Relaxed crystal structures

SbBrCl4 (Pmmn), relaxed in r2SCAN+D4:
{"group": "Pmmn", "origin": 2, "cell": {"a": 7.277, "b": 7.955, "c": 6.715}, "sites": [["Sb", "2a", 0.25, 0.25, 0.1539], ["Br", "2a", 0.25, 0.25, 0.7882], ["Cl", "4e", 0.25, 0.5477, 0.1565], ["Cl", "4f", -0.0177, 0.25, 0.3395]]}

PBrCl4 (R3m), relaxed in r2SCAN+D4:
{"group": "R3m", "cell": {"a": 8.373, "c": 9.086}, "sites": [["P", "3a", 0, 0, 0], ["Br", "3a", 0, 0, 0.2407], ["Cl", "3a", 0, 0, 0.5415], ["Cl", "9b", -0.1286, 0.1286, -0.0735]]}

BrClO4 (P21), relaxed in r2SCAN+D4:
{"group": "P2_1", "cell": {"a": 6.407, "b": 5.29, "c": 6.552, "beta": 97.19}, "sites": [["Cl", "2a", -0.2918, 0, 0.2418], ["O", "2a", -0.3346, -0.0016, 0.0217], ["O", "2a", -0.3261, 0.2397, 0.3264], ["O", "2a", -0.3738, -0.2087, 0.3391], ["O", "2a", -0.0353, -0.0613, 0.2977], ["Br", "2a", 0.1305, 0.1692, 0.1766]]}

PI4Br (R3m), relaxed in r2SCAN+D4:
{"group": "R3m", "cell": {"a": 9.144, "c": 11.65}, "sites": [["P", "3a", 0, 0, 0], ["Br", "3a", 0, 0, 0.1892], ["I", "3a", 0, 0, 0.4826], ["I", "9b", -0.1463, 0.1463, -0.07]]}

SbBrCl4 (P1), relaxed in r2SCAN+D4:
{"group": "P1", "cell": {"a": 8.061, "b": 7.196, "c": 4.258, "alpha": 87.71, "beta": 87.81, "gamma": 53.01}, "sites": [["Sb", "1a", 0, 0, 0], ["Cl", "1a", 0.3182, -0.1767, -0.3045], ["Cl", "1a", -0.1715, 0.3466, -0.3083], ["Cl", "1a", -0.1112, -0.1841, -0.2758], ["Br", "1a", 0.3591, 0.1521, -0.6237], ["Cl", "1a", 0.4287, 0.3714, -0.866]]}

(AsCl3)(BrCl) (P1), relaxed in r2SCAN+D4:
{"group": "P1", "cell": {"a": 8.195, "b": 7.245, "c": 4.143, "alpha": 87.94, "beta": 88.45, "gamma": 51.24}, "sites": [["As", "1a", 0, 0, 0], ["Cl", "1a", 0.3029, -0.1742, -0.2617], ["Cl", "1a", -0.1727, 0.3384, -0.2648], ["Cl", "1a", -0.1065, -0.1668, -0.2489], ["Br", "1a", 0.3522, 0.1537, -0.5814], ["Cl", "1a", 0.4226, 0.3698, -0.8144]]}

PBrCl4 (P1), relaxed in r2SCAN+D4:
{"group": "P1", "cell": {"a": 8.129, "b": 7.172, "c": 4.228, "alpha": 89.09, "beta": 89.68, "gamma": 50.96}, "sites": [["P", "1a", 0, 0, 0], ["Cl", "1a", 0.2911, -0.1695, -0.2269], ["Cl", "1a", -0.1709, 0.3299, -0.2232], ["Cl", "1a", -0.1061, -0.1568, -0.2269], ["Br", "1a", 0.3454, 0.1562, -0.5555], ["Cl", "1a", 0.4191, 0.3686, -0.7813]]}

PBrCl4 (P1), relaxed in HSE06+D3:
{"group": "P1", "cell": {"a": 8.004, "b": 7.046, "c": 4.297, "alpha": 90.79, "beta": 90.83, "gamma": 51.96}, "sites": [["P", "1a", 0, 0, 0], ["Cl", "1a", 0.2876, -0.1666, -0.223], ["Cl", "1a", -0.1692, 0.3293, -0.2103], ["Cl", "1a", -0.1096, -0.1582, -0.2321], ["Br", "1a", 0.3406, 0.164, -0.5568], ["Cl", "1a", 0.4193, 0.3686, -0.7812]]}

(BCl3)(BrCl) (Cm), relaxed in r2SCAN+D4:
{"group": "Cm", "cell": {"a": 8.33, "b": 7.257, "c": 5.955, "beta": 93.61}, "sites": [["B", "2a", 0.1188, 0, 0.036], ["Br", "2a", 0.467, 0, 0.3978], ["Cl", "2a", 0.1059, 0, 0.3292], ["Cl", "2a", 0.7269, 0, 0.4191], ["Cl", "4b", 0.125, 0.2076, 0.893]]}

PBrCl4 (Cm), relaxed in r2SCAN+D4:
{"group": "Cm", "cell": {"a": 8.288, "b": 7.234, "c": 6.158, "beta": 103.95}, "sites": [["P", "2a", 0, 0, 0], ["Br", "2a", 0.4813, 0, 0.3703], ["Cl", "2a", 0.1288, 0, 0.3365], ["Cl", "2a", 0.7513, 0, 0.4282], ["Cl", "4b", 0.1142, 0.2178, 0.8859]]}

GeI4Br (P-1), relaxed in r2SCAN+D4:
{"group": "P-1", "cell": {"a": 7.663, "b": 7.11, "c": 10.147, "alpha": 104.35, "beta": 108.25, "gamma": 86.77}, "sites": [["Ge", "2i", 0.3512, 0.2531, -0.3157], ["Br", "2i", 0.052, 0.1254, -0.0381], ["I", "2i", 0.2083, 0.4733, -0.1383], ["I", "2i", 0.1223, 0.2043, -0.5616], ["I", "2i", 0.4365, -0.0621, -0.2462], ["I", "2i", 0.6392, 0.4153, -0.3071]]}

GeBrCl4 (P1), relaxed in r2SCAN+D4:
{"group": "P1", "cell": {"a": 6.871, "b": 6.323, "c": 9.415, "alpha": 105.94, "beta": 110.32, "gamma": 86.53}, "sites": [["Ge", "1a", 0.359, 0.27, -0.321], ["Ge", "1a", -0.3575, -0.2626, 0.3188], ["Br", "1a", 0.2116, 0.4936, -0.152], ["Br", "1a", 0.0573, 0.137, -0.041], ["Cl", "1a", -0.0493, -0.109, 0.0402], ["Cl", "1a", 0.1429, 0.2037, -0.5531], ["Cl", "1a", 0.4444, -0.0263, -0.2567], ["Cl", "1a", 0.6282, 0.4313, -0.3075], ["Cl", "1a", -0.2294, -0.4826, 0.1619], ["Cl", "1a", -0.1368, -0.1982, 0.5493], ["Cl", "1a", -0.4304, 0.0334, 0.2521], ["Cl", "1a", -0.6319, -0.4067, 0.3113]]}

PBrCl4 (Cm), relaxed in HSE06+D3:
{"group": "Cm", "cell": {"a": 8.3, "b": 7.225, "c": 6.17, "beta": 104.12}, "sites": [["P", "2a", 0, 0, 0], ["Br", "2a", 0.4845, 0, 0.3706], ["Cl", "2a", 0.1276, 0, 0.3333], ["Cl", "2a", 0.7507, 0, 0.4279], ["Cl", "4b", 0.1142, 0.2168, 0.8875]]}
